Relaxed crystal structures

La2SiO4(CN2) (P21/c), relaxed in r2SCAN:
{"group": "P2_1/c", "cell": {"a": 6.519, "b": 12.831, "c": 6.665, "beta": 105.27}, "sites": [["La", "4e", 0.0299, 0.1456, 0.3293], ["La", "4e", 0.4127, 0.5986, 0.7185], ["Si", "4e", 0.0923, 0.0993, 0.8113], ["C", "4e", 0.4733, 0.6525, 0.2332], ["O", "4e", 0.0244, 0.6653, 0.542], ["O", "4e", 0.1058, 0.5514, 0.8697], ["O", "4e", 0.2217, 0.1802, 0.7024], ["O", "4e", 0.2549, 0.0073, 0.9123], ["N", "4e", 0.3704, 0.7049, 0.3261], ["N", "4e", 0.4264, 0.0983, 0.3597]]}

LaSiBO5 (P31), relaxed in r2SCAN:
{"group": "P3_1", "cell": {"a": 6.89, "c": 6.737}, "sites": [["La", "3a", 0.5897, -0.0007, 0], ["Si", "3a", 0.5845, -0.0022, 0.5016], ["B", "3a", 0.1134, 0.0124, 0.9787], ["O", "3a", 0.3465, 0.1935, 0.0275], ["O", "3a", 0.1908, 0.3322, 0.3137], ["O", "3a", 0.6067, 0.472, 0.3277], ["O", "3a", 0.454, 0.6014, 0.0049], ["O", "3a", 0.0517, 0.0524, 0.7846]]}

La2MgBe2Si2O10 (P21/c), relaxed in r2SCAN:
{"group": "P2_1/c", "cell": {"a": 4.807, "b": 7.757, "c": 10.25, "beta": 91.51}, "sites": [["La", "4e", -0.0048, 0.1077, 0.3262], ["Mg", "2a", 0, 0, 0], ["Si", "4e", 0.4798, 0.2685, 0.0824], ["Be", "4e", 0.5332, 0.4097, 0.344], ["O", "4e", 0.2499, 0.407, 0.0335], ["O", "4e", 0.6837, 0.2947, 0.4654], ["O", "4e", 0.672, 0.337, 0.2061], ["O", "4e", 0.3078, 0.0985, 0.1331], ["O", "4e", 0.2063, 0.411, 0.3423]]}

La2Si2O7 (P21/c), relaxed in r2SCAN:
{"group": "P2_1/c", "cell": {"a": 5.444, "b": 8.795, "c": 14.301, "beta": 112.78}, "sites": [["La", "4e", 0.5144, 0.8111, 0.7673], ["La", "4e", 0.8322, 0.6097, 0.5891], ["Si", "4e", 0.7615, 0.243, 0.028], ["Si", "4e", 0.9478, 0.4905, 0.1796], ["O", "4e", 0.8023, 0.4179, 0.0669], ["O", "4e", 0.0444, 0.1529, 0.0599], ["O", "4e", 0.5877, 0.1445, 0.0791], ["O", "4e", 0.5879, 0.2339, 0.9078], ["O", "4e", 0.7662, 0.4649, 0.2462], ["O", "4e", 0.2372, 0.4144, 0.2417], ["O", "4e", 0.0123, 0.6683, 0.1735]]}

LaSiBO5 (P3121), relaxed in r2SCAN:
{"group": "P3_121", "cell": {"a": 6.839, "c": 6.797}, "sites": [["La", "3a", 0.602, 0, "1/3"], ["Si", "3b", 0.5835, 0, "5/6"], ["B", "3a", 0.1083, 0, "1/3"], ["O", "6c", 0.3434, 0.1909, 0.3623], ["O", "6c", 0.4672, 0.6042, 0.3359], ["O", "3b", 0.0393, 0, "5/6"]]}

La2BeSi3O10 (P32), relaxed in r2SCAN:
{"group": "P3_2", "cell": {"a": 7.026, "c": 13.821}, "sites": [["La", "3a", 0.5955, -0.0062, 0], ["La", "3a", 0.5622, -0.0038, 0.4973], ["Si", "3a", 0.5698, 0.0001, 0.2463], ["Si", "3a", 0.5737, 0.0014, 0.7569], ["Be", "3a", 0.116, 0.0145, 0.4862], ["Si", "3a", 0.1256, 0.017, 0.9838], ["O", "3a", 0.3687, 0.1974, 0.0265], ["O", "3a", 0.362, 0.2058, 0.5182], ["O", "3a", 0.2061, 0.3471, 0.157], ["O", "3a", 0.2038, 0.3564, 0.6495], ["O", "3a", 0.6173, 0.4796, 0.168], ["O", "3a", 0.6135, 0.4917, 0.6619], ["O", "3a", 0.4645, 0.5971, 0.0046], ["O", "3a", 0.4584, 0.6071, 0.4991], ["O", "3a", 0.064, 0.073, 0.3822], ["O", "3a", 0.0878, 0.0873, 0.8796]]}

YSiBO5 (P31), relaxed in r2SCAN:
{"group": "P3_1", "cell": {"a": 6.662, "c": 6.534}, "sites": [["Y", "3a", 0.5783, -0.0009, 0], ["Si", "3a", 0.5734, -0.0012, 0.5025], ["B", "3a", 0.1184, 0.0179, 0.9673], ["O", "3a", 0.359, 0.1978, 0.0261], ["O", "3a", 0.195, 0.3375, 0.3181], ["O", "3a", 0.6195, 0.4808, 0.3376], ["O", "3a", 0.4631, 0.6132, -0.0035], ["O", "3a", 0.075, 0.06, 0.7607]]}

LaAlSiO5 (P31), relaxed in r2SCAN:
{"group": "P3_1", "cell": {"a": 7.157, "c": 6.99}, "sites": [["La", "3a", 0.5737, -0.009, 0], ["Si", "3a", 0.5642, 0.0032, 0.5096], ["Al", "3a", 0.1256, 0.0157, 0.9692], ["O", "3a", 0.3771, 0.2079, 0.0614], ["O", "3a", 0.2179, 0.3671, 0.3095], ["O", "3a", 0.6213, 0.4947, 0.3369], ["O", "3a", 0.466, 0.6011, 0.0076], ["O", "3a", 0.0923, 0.0993, 0.7482]]}
